Relaxed crystal structures

NaCaFeO2F2 (P4/nmm), relaxed in r2SCAN+U:
{"group": "P4/nmm", "origin": 2, "cell": {"a": 3.838, "c": 12.019}, "sites": [["Na", "2c", 0.25, 0.25, 0.1084], ["Ca", "2c", 0.25, 0.25, 0.3742], ["Fe", "2c", 0.25, 0.25, 0.7609], ["F", "2c", 0.25, 0.25, 0.9249], ["O", "4f", 0.75, 0.25, 0.261], ["F", "2c", 0.25, 0.25, 0.5629]]}

KCuFeO2F2 (P4/nmm), relaxed in r2SCAN+U:
{"group": "P4/nmm", "origin": 2, "cell": {"a": 3.778, "c": 12.694}, "sites": [["K", "2c", 0.25, 0.25, 0.1069], ["Fe", "2c", 0.25, 0.25, 0.373], ["Cu", "2c", 0.25, 0.25, 0.716], ["F", "2c", 0.25, 0.25, 0.8999], ["O", "4f", 0.75, 0.25, 0.3118], ["F", "2c", 0.25, 0.25, 0.5161]]}

AgCuFeO2ClF (P4/nmm), relaxed in r2SCAN+U:
{"group": "P4/nmm", "origin": 2, "cell": {"a": 3.804, "c": 13.715}, "sites": [["Ag", "2c", 0.25, 0.25, 0.1094], ["Fe", "2c", 0.25, 0.25, 0.3807], ["Cu", "2c", 0.25, 0.25, 0.6921], ["Cl", "2c", 0.25, 0.25, 0.8978], ["O", "4f", 0.75, 0.25, 0.3285], ["F", "2c", 0.25, 0.25, 0.5131]]}

CuFeO2F (P4/nmm), relaxed in r2SCAN+U:
{"group": "P4/nmm", "origin": 2, "cell": {"a": 3.79, "c": 8.048}, "sites": [["Fe", "2c", 0.25, 0.25, 0.2973], ["Cu", "2c", 0.25, 0.25, 0.8274], ["O", "4f", 0.75, 0.25, 0.2079], ["F", "2c", 0.25, 0.25, 0.5233]]}

CaYFeO4 (P4/nmm), relaxed in r2SCAN+U:
{"group": "P4/nmm", "origin": 2, "cell": {"a": 3.765, "c": 12.137}, "sites": [["Ca", "2c", 0.25, 0.25, 0.1027], ["Y", "2c", 0.25, 0.25, 0.39], ["Fe", "2c", 0.25, 0.25, 0.7588], ["O", "2c", 0.25, 0.25, 0.9195], ["O", "4f", 0.75, 0.25, 0.2649], ["O", "2c", 0.25, 0.25, 0.5675]]}

CaLaFeO4 (P4/nmm), relaxed in HSE06:
{"group": "P4/nmm", "origin": 2, "cell": {"a": 3.806, "c": 12.589}, "sites": [["Ca", "2c", 0.25, 0.25, 0.1005], ["La", "2c", 0.25, 0.25, 0.3863], ["Fe", "2c", 0.25, 0.25, 0.7726], ["O", "2c", 0.25, 0.25, 0.9238], ["O", "4f", 0.75, 0.25, 0.2508], ["O", "2c", 0.25, 0.25, 0.5722]]}
